Relaxed structures: amorphous SiO2/HfO2 with an oxide layer of 50% Rb and 50% Y

Each slab has the added oxide between SiO2 below and HfO2 above. Learned potentials melted, quenched and relaxed it. DFT then relaxed only its middle, for up to 12 steps.

A slab (Hf24O104Rb4Si24Y4), relaxed in r2SCAN:
160
Lattice="10.5 0 0 0 10.5 0 0 0 29" pbc="T T F"
O 1.678 7.81 5.108
O 2.26 10.498 5.341
O 1.025 2.388 5.551
O 1.518 5.007 5.606
O 9.948 6.637 5.574
O 4.038 8.484 5.76
O 7.526 5.428 5.879
Si 1.042 6.544 5.89
Si 2.509 8.99 5.866
Si 2.102 1.363 6.216
O 3.497 2.172 6.206
O 5.216 6.1 6.241
O 5.747 3.474 6.281
Si 0.705 3.779 6.326
O 9.637 4.157 6.299
O 5.687 0.768 6.366
Si 9.001 5.64 6.428
Si 6.244 4.941 6.727
Si 4.978 2.168 6.821
Si 4.938 7.596 6.769
O 6.199 8.6 7.041
O 2.074 9.091 7.419
O 1.365 6.654 7.489
Si 6.011 10.142 7.508
O 1.629 1.094 7.765
O 0.963 3.523 7.928
O 8.922 6.267 7.92
O 4.189 7.248 8.137
O 7.383 0.137 8.175
O 9.574 1.588 8.224
O 6.573 4.87 8.334
Si 1.471 7.997 8.414
O 4.911 2.234 8.464
O 4.709 10.22 8.533
Si 0.591 2.062 8.568
O 3.865 4.727 8.619
O 10.448 8.305 8.841
Si 8.236 1.189 9.043
Si 9.47 7.041 9.215
O 7.678 2.688 9.387
Si 4.346 3.432 9.45
Si 3.478 6.232 9.367
Si 6.955 4.093 9.711
O 2.384 7.628 9.675
O 8.22 7.529 10.133
Si 4.672 10.155 10.122
O 0.755 1.887 10.157
O 10.316 6.079 10.205
O 2.304 5.311 10.29
O 8.663 0.522 10.45
O 3.304 2.767 10.504
O 5.58 3.733 10.457
O 4.574 6.264 10.598
O 5.033 8.714 10.624
O 5.839 0.597 10.757
O 7.735 5.044 10.782
O 3.304 0.194 10.866
Si 0.987 5.453 11.135
Si 7.829 6.551 11.385
Si 3.344 1.645 11.639
Si 4.937 7.455 11.592
Si 0.639 2.434 11.659
O 0.43 4.006 11.688
Rb 1.004 9.033 11.687
Si 8.698 0.731 12.047
O 6.473 7.149 12.118
Si 5.932 0.719 12.379
O 1.952 1.849 12.472
O 9.91 1.751 12.455
O 7.351 1.508 12.605
O 1.142 6.233 12.559
O 8.803 6.732 12.649
O 4.583 1.638 12.724
O 8.994 9.803 12.683
O 3.975 7.693 12.845
O 5.949 9.9 13.264
Y 7.662 8.6 13.827
Y 2.742 6.536 14.042
Y 10.072 6.07 14.283
O 3.896 4.858 14.884
O 0.857 7.746 14.859
Rb 0.356 0.977 15.088
Rb 6.128 2.773 15.082
O 0.502 4.314 15.303
O 8.117 10.263 15.255
O 8.417 6.961 15.389
O 5.621 7.053 15.794
Rb 4.632 9.614 15.827
O 2.945 7.088 16.244
Hf 4.296 5.638 16.544
Hf 1.2 8.078 16.85
Hf 7.138 6.71 16.86
Hf 8.108 10.285 17.131
Hf 0.898 4.416 17.194
O 6.161 4.778 17.19
O 9.937 9.097 17.265
O 6.402 0.878 17.405
O 0.319 6.335 17.428
O 2.442 9.587 17.457
O 6.986 8.656 17.571
O 2.887 4.77 17.728
O 9.618 4.338 18.132
O 9.477 0.842 18.293
O 1.371 2.879 18.582
O 6.59 6.5 18.857
O 4.755 2.833 19.076
O 1.091 8.079 19.159
O 4.543 8.194 19.239
Hf 6.083 1.284 19.272
Hf 6.344 4.492 19.314
Hf 9.923 6.116 19.34
Hf 10.043 9.488 19.305
O 7.455 2.729 19.395
Hf 2.881 9.282 19.375
Y 9.716 2.648 19.498
Hf 2.99 3.788 19.482
O 8.81 7.81 19.462
Hf 6.504 8.325 19.57
O 7.653 10.256 19.807
O 1.139 0.035 20.011
O 4.495 0.157 19.953
O 1.102 5.184 19.994
O 4.518 5.154 20.003
O 8.221 5.161 20.061
O 2.813 3.886 21.597
O 6.316 3.886 21.599
O 9.816 3.888 21.6
O 2.815 9.136 21.586
O 6.312 9.139 21.587
O 9.816 9.142 21.585
O 2.814 1.162 21.781
O 6.315 1.163 21.784
O 9.815 1.167 21.782
O 2.815 6.41 21.792
O 6.316 6.411 21.79
O 9.816 6.413 21.78
Hf 1.064 0.048 22.068
Hf 4.563 0.046 22.067
Hf 8.065 0.049 22.067
Hf 1.064 5.296 22.081
Hf 4.565 5.296 22.082
Hf 8.066 5.295 22.082
Hf 2.815 2.628 23.177
Hf 6.315 2.628 23.179
Hf 9.815 2.629 23.18
Hf 2.815 7.885 23.173
Hf 6.316 7.885 23.173
Hf 9.816 7.883 23.167
O 1.064 9.174 23.539
O 4.563 9.175 23.54
O 8.061 9.175 23.536
O 1.065 1.479 23.599
O 4.563 1.48 23.597
O 8.065 1.479 23.601
O 1.066 3.922 23.553
O 4.564 3.922 23.551
O 8.064 3.921 23.555
O 1.06 6.734 23.602
O 4.565 6.735 23.605
O 8.069 6.736 23.602

A slab (Hf24O104Rb4Si24Y4), relaxed in r2SCAN:
160
Lattice="10.5 0 0 0 10.5 0 0 0 30" pbc="T T F"
O 5.72 2.302 5.534
O 0.426 2.668 5.469
O 3.056 2.138 5.591
O 8.345 2.953 5.622
O 6.562 4.777 6.1
Si 6.883 3.196 6.229
Si 9.728 3.36 6.33
Si 4.426 1.811 6.382
Si 1.737 2.535 6.425
O 4.343 6.039 6.424
O 10.031 4.957 6.455
O 3.531 8.483 6.502
O 1.696 6.511 6.603
O 4.562 0.267 6.759
Si 3.181 6.99 7.004
Si 5.746 5.693 7.149
O 1.871 3.975 7.194
Si 0.891 5.282 7.295
O 1.403 1.349 7.501
O 6.633 6.939 7.637
Si 4.098 9.515 7.625
O 4.299 2.592 7.805
O 6.863 2.815 7.824
O 9.836 2.84 7.884
O 9.449 0.381 8.359
Si 0.095 1.511 8.457
O 5.412 4.876 8.51
O 5.341 8.984 8.514
Si 5.512 3.273 8.624
O 3.284 7.019 8.639
O 7.892 8.933 8.686
O 0.522 5.616 8.833
Si 6.588 8.017 8.841
O 2.936 9.624 8.777
Si 8.486 10.224 9.525
O 0.749 1.702 9.863
O 7.153 0.524 10.01
O 5.602 2.633 10.096
Si 3.361 6.809 10.246
Si 0.542 5.591 10.44
O 6.522 7.561 10.409
Si 3.159 9.76 10.381
O 4.404 0.268 10.579
O 4.632 5.881 10.651
Si 5.777 1.136 10.819
O 0.362 4.018 10.815
O 2.006 6.148 10.837
O 3.552 8.271 10.921
O 9.511 10.142 10.888
Si 1.146 2.641 11.086
O 1.758 10.122 11.148
O 9.854 6.393 11.218
O 2.748 2.724 11.295
Si 5.996 6.37 11.404
O 7.392 5.526 11.691
Rb 8.164 2.808 11.878
Si 0.331 10.495 11.871
O 0.433 1.686 12.233
O 6.118 1.254 12.331
Si 8.802 6.056 12.477
Si 3.139 3.259 12.807
O 4.476 4.15 12.832
O 5.375 6.679 12.89
O 1.79 4.204 13
O 9.591 4.753 13.166
Rb 6.929 9.377 13.25
O 0.286 10.04 13.41
O 8.449 7.062 13.637
Si 4.946 5.371 13.824
O 3.078 2.112 13.917
Si 0.507 4.5 13.915
Y 1.322 1.184 14.64
O 6.215 4.966 14.678
O 3.605 5.615 14.734
O 0.906 5.836 14.762
O 0.304 3.204 14.893
Si 2.326 6.179 15.584
O 6.26 8.435 15.683
Y 7.226 6.544 15.818
O 2.558 7.738 15.818
Rb 10.35 8.422 15.978
Rb 4.576 3.368 16.384
O 1.855 0.854 16.673
Y 4.486 8.243 16.771
Y 0.006 4.114 16.923
O 9.076 5.711 16.934
O 2.006 5.346 16.951
O 5.407 6.252 17.032
O 10.122 2.409 18.314
O 3.965 9.874 18.501
Hf 2.191 0.678 18.635
O 3.942 1.911 18.643
O 7.346 7.298 18.625
O 7.205 2.018 18.705
O 0.338 7.322 18.659
O 3.691 7.27 18.69
O 0.227 10.215 18.746
O 7.241 4.775 18.812
O 7.291 10.046 18.765
O 3.813 4.723 18.868
O 0.298 4.841 18.921
Hf 5.552 5.997 19.017
Hf 8.983 6.098 19.02
Hf 8.957 0.861 19.118
Hf 2.054 6.028 19.1
Hf 5.594 0.806 19.19
O 1.865 2.224 19.975
Hf 7.316 8.612 20.223
Hf 0.308 8.686 20.191
Hf 0.182 3.349 20.268
Hf 3.738 3.32 20.251
Hf 7.238 3.409 20.284
Hf 3.759 8.612 20.259
O 5.543 7.504 20.421
O 9.065 7.533 20.484
O 2.14 10.01 20.528
O 5.513 2.203 20.611
O 9.004 2.178 20.623
O 2.026 7.469 20.563
O 2.033 4.684 20.732
O 5.531 4.704 20.741
O 8.989 4.749 20.69
O 5.489 9.999 20.717
O 9.031 10.018 20.703
O 0.274 3.588 22.382
O 3.777 3.588 22.378
O 7.284 3.586 22.382
O 0.274 8.84 22.371
O 3.775 8.84 22.372
O 7.279 8.835 22.373
O 0.274 0.867 22.565
O 3.778 0.867 22.567
O 7.277 0.863 22.563
O 0.272 6.114 22.573
O 3.774 6.113 22.575
O 7.277 6.112 22.574
Hf 2.022 4.999 22.864
Hf 5.525 5.001 22.865
Hf 9.024 4.995 22.868
Hf 5.526 10.249 22.855
Hf 9.025 10.246 22.851
Hf 2.024 10.252 22.852
Hf 0.274 2.331 23.961
Hf 3.777 2.335 23.96
Hf 7.278 2.328 23.961
Hf 0.273 7.587 23.957
Hf 3.772 7.588 23.958
Hf 7.275 7.585 23.96
O 2.027 3.626 24.335
O 5.524 3.627 24.335
O 9.026 3.623 24.343
O 2.022 8.88 24.324
O 5.521 8.881 24.33
O 9.025 8.878 24.329
O 2.025 1.185 24.38
O 5.529 1.185 24.384
O 9.024 1.18 24.381
O 2.022 6.438 24.388
O 5.524 6.441 24.387
O 9.023 6.436 24.391

A slab (Hf24O104Rb4Si24Y4), relaxed in r2SCAN:
160
Lattice="10.5 0 0 0 10.5 0 0 0 29" pbc="T T F"
O 8.34 2.939 5.008
O 9.342 5.638 5.248
O 2.795 9.296 5.439
O 4.373 0.968 5.596
O 0.444 3.66 5.606
O 0.24 7.899 5.572
Si 9.357 4.074 5.694
O 2.63 5.498 5.713
O 7.881 7.636 5.969
O 5.598 9.187 6.019
O 5.832 3.13 6.137
Si 9.432 7.019 6.115
Si 4.148 9.952 6.144
O 2.979 3.093 6.213
Si 1.805 4.212 6.338
O 5.072 6.774 6.306
Si 1.552 8.604 6.311
Si 4.413 2.364 6.445
Si 7.42 2.819 6.417
Si 6.339 7.835 6.583
Si 3.541 6.37 6.761
O 8.438 3.956 7.093
O 2.469 7.542 7.176
O 0.802 9.751 7.175
O 7.462 1.465 7.35
O 9.897 6.681 7.656
O 3.784 10.035 7.736
O 1.189 4.68 7.795
O 4.423 2.023 8.033
O 3.766 5.393 8.036
O 6.7 7.83 8.16
Si 0.62 0.262 8.414
O 9.77 1.144 8.401
O 1.883 1.278 8.415
Si 3.447 0.871 8.598
Si 0.252 5.694 8.656
Si 8.202 1.289 8.804
O 1.019 6.985 9.398
O 7.669 10.446 9.502
Si 3.924 5.702 9.634
Si 6.395 7.263 9.638
O 4.754 7.096 9.713
O 0.792 9.784 9.703
O 8.328 2.453 9.891
O 9.767 5.19 9.865
O 7.215 5.88 9.908
O 9.238 8.263 9.893
Rb 5.795 2.555 10.108
O 3.67 0.76 10.177
Si 0.36 8.252 10.203
O 4.826 4.735 10.623
O 2.609 5.397 10.574
Si 8.146 9.278 10.601
O 6.75 8.419 10.689
Si 8.472 5.443 10.885
Si 8.661 2.459 11.546
Si 3.345 1.35 11.712
O 3.138 2.971 11.677
O 8.454 4.068 11.735
Si 3.547 4.539 11.691
O 0.788 8.27 11.741
O 8.744 9.816 11.942
Rb 4.103 8.747 11.984
O 7.303 1.804 12.134
O 9.97 1.825 12.146
O 8.415 6.495 12.135
O 4.811 1.031 12.326
O 2.217 0.524 12.414
Y 0.238 10.178 12.723
O 3.652 5.316 13.053
Si 6.106 1.543 13.188
Rb 0.568 5.814 13.298
O 6.254 7.681 13.476
Si 7.552 6.729 13.575
O 5.664 2.951 13.828
O 6.776 5.366 14.11
O 6.518 0.442 14.227
Y 4.715 6.534 14.581
O 8.689 7.18 14.636
O 0.701 9.384 14.883
O 4.031 8.732 14.983
Hf 6.423 3.824 15.43
O 2.584 6.575 15.425
Rb 9.353 1.28 15.631
O 8.343 3.89 15.839
Hf 2.226 8.643 15.891
Y 5.401 10.274 15.87
O 0.386 4.606 16.136
O 5.324 5.184 16.39
O 5.787 2.061 16.474
Y 9.244 8.056 16.476
O 7.463 9.831 16.452
Si 9.444 4.446 16.9
Hf 1.748 5.751 17.03
O 0.902 7.504 17.162
O 2.958 9.866 17.3
O 9.094 5.885 17.595
O 9.552 3.221 17.957
O 3.526 6.541 18.032
O 9.595 10.118 17.983
O 3.921 3.356 18.16
O 7.821 8 18.163
O 5.393 10.373 18.251
Hf 5.549 2.006 18.448
Hf 7.524 9.923 18.363
Hf 5.16 5.23 18.491
O 6.61 3.715 18.78
O 1.658 4.913 18.991
O 7.353 1.341 19.117
O 1.798 1.119 19.345
Hf 3.384 10.161 19.255
O 6.478 6.273 19.42
Hf 8.475 3.016 19.593
Hf 2.63 3.201 19.637
Hf 8.383 6.665 19.569
O 1.708 8.817 19.551
Hf 0.166 10.23 19.611
Hf 2.661 7.026 19.766
O 4.219 1.518 20.028
O 9.215 4.888 20.149
O 4.121 8.368 20.088
O 9.514 8.439 20.138
O 9.697 1.457 20.18
O 3.985 4.95 20.169
O 2.914 3.188 21.763
O 8.165 3.188 21.753
O 2.915 6.687 21.764
O 8.166 6.687 21.753
O 2.914 10.189 21.764
O 8.165 10.189 21.754
O 0.192 3.185 21.954
O 5.44 3.183 21.959
O 0.193 6.685 21.952
O 5.44 6.682 21.957
O 0.191 10.183 21.955
O 5.44 10.183 21.959
Hf 9.579 1.434 22.238
Hf 4.327 4.933 22.25
Hf 9.579 4.934 22.238
Hf 4.328 8.433 22.249
Hf 9.579 8.433 22.238
Hf 4.327 1.434 22.25
Hf 1.662 3.183 23.346
Hf 6.916 3.182 23.34
Hf 1.661 6.683 23.346
Hf 6.916 6.682 23.339
Hf 1.662 10.182 23.346
Hf 6.916 10.182 23.34
O 2.956 1.437 23.723
O 8.209 1.436 23.711
O 2.956 4.934 23.722
O 8.209 4.935 23.709
O 2.957 8.436 23.72
O 8.208 8.435 23.708
O 0.515 1.433 23.766
O 5.769 1.432 23.771
O 0.515 4.935 23.768
O 5.769 4.933 23.771
O 0.514 8.432 23.768
O 5.769 8.432 23.771

A slab (Hf24O104Rb4Si24Y4), relaxed in r2SCAN:
160
Lattice="10.5 0 0 0 10.5 0 0 0 29" pbc="T T F"
O 6.88 1.986 5.088
O 9.453 3.037 5.078
O 0.9 5.006 5.182
O 8.8 5.603 5.303
O 7.811 8.13 5.323
O 8.746 0.333 5.461
O 3.539 5.602 5.479
O 6.226 5.941 5.582
O 4.389 0.881 5.741
Si 8.409 1.913 5.664
Si 9.922 4.499 5.698
O 1.839 7.519 5.692
O 4.967 3.49 5.787
Si 2.026 5.938 5.945
Si 7.684 6.596 5.925
Si 5.539 1.998 6.011
O 10.185 8.838 6.011
O 2.057 10.131 5.993
Si 4.941 5.082 6.098
Si 8.664 9.329 6.072
Si 1.22 8.806 6.435
Si 3.386 0.126 6.782
O 8.416 2.32 7.235
O 10.035 4.465 7.327
O 1.813 5.718 7.546
O 7.998 6.759 7.539
O 3.985 9.291 7.468
O 5.978 1.661 7.557
O 8.048 9.364 7.592
O 4.933 5.23 7.701
O 3.024 1.074 8.025
O 1.68 3.224 8.124
O 1.264 8.725 8.056
Si 0.859 4.606 8.241
O 5.887 7.891 8.25
Si 7.259 2.281 8.351
Si 7.469 8.053 8.391
Si 4.512 8.521 8.769
Si 2.747 2.356 8.916
O 6.707 3.696 8.985
Si 5.189 4.339 9.01
O 4.14 3.13 9.12
O 10.345 0.208 9.296
O 7.853 1.38 9.517
Si 0.785 9.37 9.458
O 3.647 7.425 9.555
O 0.473 4.883 9.81
O 7.884 7.873 9.894
O 5.174 9.605 9.906
Si 9.171 0.824 10.308
O 2.172 1.891 10.332
O 4.934 5.226 10.324
O 10.452 8.267 10.324
O 2.132 9.75 10.277
Si 3.869 6.395 10.822
Si 8.959 8.465 10.931
O 8.683 10.017 11.115
Si 2.457 0.555 11.194
O 2.404 5.86 11.214
O 9.644 1.935 11.318
Si 5.422 10.331 11.335
Si 1.013 5.028 11.392
O 4.027 0.637 11.563
Rb 7.938 3.977 11.638
O 6.537 0.913 11.952
O 4.562 6.99 12.11
O 1.261 3.715 12.241
O 10.423 5.921 12.271
O 8.561 7.691 12.257
O 1.7 0.52 12.57
O 5.781 9.303 12.617
Y 0.261 1.949 13.209
Rb 3.997 3.067 13.193
Si 9.376 6.71 13.3
Si 6.729 0.012 13.47
Y 6.174 7.061 13.569
O 8.105 5.855 13.822
Rb 2.755 8.656 13.793
O 8.27 10.146 13.868
O 10.138 7.586 14.425
O 6.048 0.986 14.591
O 6.212 8.78 14.913
O 0.272 0.484 15.009
O 0.331 3.136 14.996
O 4.814 6.245 15.036
O 6.025 3.638 15.121
Y 9.384 9.396 15.535
Rb 1.276 5.611 15.637
Hf 6.724 2.084 16.174
O 8.608 1.738 16.319
Hf 5.07 4.842 16.335
Hf 0.128 1.881 16.426
O 3.437 3.784 16.352
O 3.605 9.291 16.404
Hf 5.597 9.139 16.652
O 7.819 8.81 17.149
O 2.176 1.319 17.316
O 5.923 0.568 17.442
O 6.429 3.691 17.601
O 0.12 10.354 17.636
O 0.795 3.722 17.659
O 5.69 7.458 17.828
Hf 2.292 9.731 17.823
O 1.551 7.829 17.85
Hf 2.737 3.04 18.069
O 4.143 5.005 18.62
O 9.198 6.486 18.705
Hf 7.639 7.798 18.796
O 3.914 9.603 19.078
O 9.468 2.123 19.224
O 4.266 2.294 19.16
Hf 5.377 0.545 19.431
Hf 5.694 3.93 19.415
Hf 0.299 7.461 19.358
Hf 10.051 0.188 19.51
Hf 10.496 3.781 19.463
Y 4.434 7.16 19.494
O 9.15 8.947 19.62
O 1.522 2.598 19.892
O 1.173 5.725 19.925
O 6.453 5.859 19.893
O 6.514 9.283 19.876
O 1.241 9.442 19.887
O 6.63 2.168 19.98
O 0.097 4.026 21.55
O 0.098 0.531 21.554
O 5.349 0.534 21.558
O 5.348 4.031 21.558
O 0.096 7.53 21.55
O 5.348 7.531 21.557
O 2.628 0.53 21.749
O 2.628 4.033 21.745
O 2.627 7.531 21.75
O 7.878 0.536 21.752
O 7.877 4.034 21.752
O 7.877 7.535 21.757
Hf 1.513 2.281 22.031
Hf 6.762 2.284 22.041
Hf 1.515 5.78 22.032
Hf 6.765 5.783 22.042
Hf 1.515 9.281 22.033
Hf 6.766 9.285 22.04
Hf 4.101 0.531 23.141
Hf 9.352 0.533 23.14
Hf 4.099 4.031 23.141
Hf 9.353 4.031 23.139
Hf 4.101 7.53 23.142
Hf 9.355 7.531 23.141
O 0.15 2.282 23.51
O 5.398 2.281 23.517
O 0.151 5.779 23.507
O 5.399 5.782 23.516
O 0.151 9.276 23.509
O 5.399 9.281 23.513
O 2.956 2.283 23.557
O 8.207 2.284 23.566
O 2.956 5.781 23.562
O 8.209 5.782 23.568
O 2.956 9.282 23.563
O 8.209 9.287 23.567

A slab (Hf24O104Rb4Si24Y4), relaxed in r2SCAN:
160
Lattice="10.5 0 0 0 10.5 0 0 0 29" pbc="T T F"
O 8.882 0.385 5.079
O 0.942 1.291 5.173
O 3.593 0.827 5.306
O 0.524 9.231 5.302
O 6.196 0.616 5.391
O 0.556 6.672 5.533
Si 10.387 0.167 5.659
O 2.601 3.229 5.814
Si 7.65 1.052 5.925
Si 2.325 1.642 5.915
O 7.774 2.646 5.872
O 9.667 4.363 6.03
O 2.803 8.039 6.038
O 5.389 7.23 6.221
Si 1.197 8.036 6.154
Si 4.857 0.524 6.29
O 7.023 5.058 6.295
O 4.294 5.002 6.626
Si 0.125 5.529 6.6
Si 8.195 3.984 6.651
Si 5.708 5.776 6.883
Si 4.173 8.086 6.899
Si 2.924 4.26 7.029
O 4.696 9.592 6.991
O 10.269 0.291 7.269
O 1.544 5.079 7.26
O 7.701 0.554 7.477
O 2.305 1.253 7.518
O 4.858 1.587 7.548
O 9.619 6.216 7.694
O 0.794 8.129 7.752
O 8.339 3.732 8.248
O 8.791 8.791 8.174
Si 8.999 10.402 8.179
Si 3.509 1.893 8.425
O 3.242 3.494 8.434
O 3.883 7.493 8.392
Si 9.894 7.629 8.43
O 5.988 5.991 8.47
Si 4.897 6.793 9.47
Si 9.298 3.526 9.57
O 10.463 2.358 9.671
O 9.127 0.245 9.752
O 3.897 1.381 9.888
O 9.941 4.896 10.015
O 9.916 7.417 10.03
Rb 5.942 3.779 10.226
O 3.947 5.749 10.275
O 5.632 7.843 10.374
O 8.339 2.688 10.645
Rb 6.507 10.362 10.571
Si 9.509 1.499 10.758
Si 9.323 6.125 10.887
Rb 1.99 8.554 10.927
O 7.771 5.894 11.1
Si 3.703 1.308 11.537
O 2.101 1.491 11.707
O 2.827 3.832 11.741
Si 3.464 5.339 11.844
O 4.057 10.278 11.896
O 9.573 0.888 12.233
O 4.922 2.184 12.205
O 10.047 6.127 12.349
O 0.165 3.391 12.368
O 2.288 6.243 12.383
Y 6.356 7.161 12.364
Si 1.68 2.905 12.484
O 4.886 5.393 12.636
O 8.486 8.054 12.949
O 4.127 7.965 13.029
O 7.21 1.425 13.086
O 6.154 9.355 13.257
Si 4.55 9.488 13.282
Si 9.89 7.434 13.407
Si 5.97 2.393 13.524
O 0.761 8.22 13.539
Si 8.691 1.061 13.673
Y 9.223 4.366 13.737
O 6.684 3.841 13.772
O 2.067 2.469 13.997
Y 2.635 7.144 14.323
O 6.617 6.617 14.5
O 3.739 10.089 14.527
O 9.211 2.321 14.59
O 8.771 10.27 14.553
O 5.101 2.042 14.81
O 3.32 4.947 14.775
O 9.604 6.619 14.827
Hf 5.375 5.192 14.963
Y 7.447 8.615 15.016
O 0.358 4.289 15.254
Rb 0.797 10.185 15.471
Hf 2.283 3.506 15.634
O 6.008 9.947 16.118
Hf 4.392 0.657 16.196
O 4.337 6.746 16.212
O 1.633 7.24 16.408
Hf 0.086 5.947 16.526
Hf 9.745 2.797 16.68
O 5.885 4.393 16.669
O 8.822 4.602 16.777
O 1.113 2.227 16.932
O 3.58 2.67 16.978
O 8.298 8.818 17.062
O 2.924 10.247 17.144
O 8.667 1.343 17.252
O 1.757 4.885 17.314
Hf 7.24 0.101 17.573
Hf 3.136 6.518 17.68
O 5.636 1.352 17.817
Hf 5.23 3.323 18.145
O 9.933 6.496 18.318
O 10.316 3.573 18.705
O 0.193 9.297 18.728
Hf 1.839 3.203 18.772
O 3.662 4.688 18.818
Hf 8.579 4.877 18.841
O 3.133 8.116 18.945
Hf 8.963 8.249 18.865
Hf 2.059 9.866 18.867
O 7.054 3.532 19.114
O 7.536 6.563 19.228
O 2.583 1.358 19.314
O 7.411 9.731 19.296
O 4.872 2.947 20.316
O 5.017 6.524 20.328
O 4.914 10.014 20.366
O 2.327 3.388 20.823
O 8.287 1.34 20.919
O 8.441 4.736 20.862
O 8.477 8.237 20.874
O 2.509 9.898 20.937
Hf 3.983 1.181 20.968
Hf 3.974 4.856 20.998
O 2.616 6.493 21.019
Hf 3.995 8.188 20.982
Hf 6.892 3.023 21.232
Hf 6.891 6.526 21.231
Hf 6.892 10.024 21.235
O 6.003 4.774 21.85
O 6.001 1.274 21.857
O 10.477 3.014 21.888
O 10.476 6.519 21.891
O 6.001 8.274 21.858
O 10.476 10.018 21.9
Hf 9.413 1.272 22.604
Hf 9.415 4.772 22.591
Hf 9.414 8.272 22.6
O 3.054 1.27 22.777
Hf 1.727 3.019 22.825
O 3.056 4.774 22.776
Hf 1.728 6.52 22.826
O 3.058 8.272 22.788
Hf 1.728 10.018 22.83
O 8.197 6.516 22.947
O 8.199 3.022 22.951
O 8.197 10.018 22.957
O 0.688 1.272 23.673
O 0.689 4.767 23.664
O 0.687 8.266 23.672

A slab (Hf24O104Rb4Si24Y4), relaxed in r2SCAN:
160
Lattice="10.5 0 0 0 10.5 0 0 0 29" pbc="T T F"
O 8.595 2.858 5.109
O 0.786 3.398 5.285
O 10.207 0.818 5.373
O 5.875 2.416 5.43
O 2.65 5.409 5.447
O 3.262 2.797 5.583
O 1.741 9.798 5.649
Si 10.053 2.413 5.711
O 3.583 8.041 5.657
O 4.184 0.282 5.869
Si 7.246 3.088 6.01
Si 2.167 3.931 5.988
Si 4.482 1.883 6.114
O 9.866 8.601 6.067
O 5.073 6.066 6.221
Si 3.209 9.513 6.244
Si 0.245 10.005 6.183
O 7.181 4.684 6.292
Si 3.532 6.531 6.261
O 7.477 7.368 6.258
Si 6.567 6.095 6.795
Si 8.673 8.107 7.091
O 10.048 2.59 7.321
O 7.49 2.323 7.419
O 2.063 4.099 7.622
O 4.572 2.184 7.703
O 2.935 6.519 7.781
O 3.147 9.309 7.847
O 0.291 10.341 7.773
O 8.343 9.506 7.886
Si 8.811 2.454 8.341
O 6.499 6.269 8.416
O 8.938 7.068 8.36
Si 2.335 5.307 8.693
Si 9.527 10.202 8.783
O 9.036 1.172 9.242
Si 4.739 1.542 9.233
O 8.822 3.805 9.189
O 0.908 5.564 9.377
Si 3.407 9.152 9.431
Si 7.634 6.9 9.483
O 4.448 10.431 9.569
O 6.266 1.911 9.708
O 3.489 5.162 9.823
O 1.899 9.216 10.018
O 9.871 9.497 10.139
O 3.898 7.765 10.199
O 3.826 2.246 10.386
O 7.278 8.173 10.47
O 7.834 5.691 10.582
Si 8.605 4.294 10.678
Si 0.599 5.85 10.928
Si 0.599 8.828 10.889
Si 3.64 6.315 10.988
O 0.034 7.325 11.049
O 7.615 0.243 11.169
Si 6.917 1.669 11.175
O 10.044 4.664 11.427
O 7.963 3.007 11.522
O 0.885 1.568 11.633
O 2.035 5.996 11.689
Si 7.51 9.228 11.828
Si 4.053 1.952 11.988
O 5.692 1.753 12.252
O 4.452 6.031 12.291
O 1.042 9.442 12.331
O 3.248 0.565 12.424
O 8.91 8.818 12.516
Si 1.62 0.507 12.559
O 3.603 3.111 12.943
O 6.467 9.446 13.047
Y 10.12 2.514 13.09
Y 2.64 4.833 13.614
O 8.751 0.965 13.8
O 0.8 3.922 14.049
O 0.972 0.651 14.055
Hf 9.938 9.565 14.053
Rb 6.32 4.131 14.293
Rb 4.961 7.66 14.58
Hf 7.07 0.214 14.814
O 10.477 7.905 14.871
O 3.868 5.298 15.315
O 8.457 9.444 15.432
Rb 3.382 0.516 15.529
O 6.846 1.834 15.941
O 5.816 9.735 15.992
Y 8.79 7.429 16.234
O 4.399 2.87 16.273
O 6.973 6.257 16.312
Si 3.949 4.355 16.609
Rb 0.651 2.678 16.739
O 2.618 4.59 17.503
O 9.816 5.012 17.583
O 2.082 0.649 17.842
O 9.907 0.557 17.814
Hf 6.019 2.338 17.766
O 5.123 4.625 17.792
O 4.667 0.823 17.908
O 4.779 7.843 17.854
O 10.067 7.964 17.901
O 2.141 8.141 17.883
Y 1.091 6.214 18.041
Hf 5.845 9.647 18.015
Hf 6.177 6.415 18.148
O 7.396 8.26 18.238
Hf 0.901 9.699 18.407
O 7.097 0.623 18.61
O 7.769 3.045 18.616
Hf 8.896 1.135 19.329
Hf 9.037 4.438 19.306
Hf 3.304 1.024 19.437
O 7.708 6.021 19.4
Hf 3.585 4.377 19.512
Hf 8.899 7.762 19.537
Hf 3.458 7.939 19.487
O 2.425 2.796 19.608
O 2.467 6.127 19.672
O 4.987 2.72 19.752
O 10.044 2.739 19.895
O 4.971 6.228 19.916
O 10.215 6.225 19.929
O 4.876 9.575 19.866
O 2.232 9.7 19.939
O 9.857 9.668 19.933
O 3.728 0.943 21.571
O 8.978 0.949 21.565
O 3.724 4.447 21.568
O 8.973 4.448 21.566
O 3.727 7.947 21.571
O 8.976 7.94 21.568
O 1.004 0.942 21.767
O 6.256 0.943 21.757
O 1.002 4.443 21.771
O 6.251 4.443 21.759
O 1.004 7.937 21.769
O 6.253 7.944 21.759
Hf 5.138 2.692 22.049
Hf 5.137 6.193 22.048
Hf 10.389 2.692 22.052
Hf 10.387 6.19 22.058
Hf 5.137 9.693 22.052
Hf 10.391 9.69 22.051
Hf 7.725 0.943 23.148
Hf 7.722 4.442 23.149
Hf 2.475 0.94 23.156
Hf 2.476 4.441 23.157
Hf 2.475 7.939 23.158
Hf 7.722 7.942 23.15
O 3.768 2.692 23.522
O 9.016 2.695 23.521
O 3.771 6.193 23.525
O 9.017 6.192 23.53
O 3.768 9.695 23.528
O 9.017 9.696 23.518
O 1.326 2.691 23.583
O 6.575 2.693 23.575
O 1.328 6.19 23.589
O 6.575 6.193 23.574
O 1.326 9.689 23.581
O 6.576 9.693 23.576
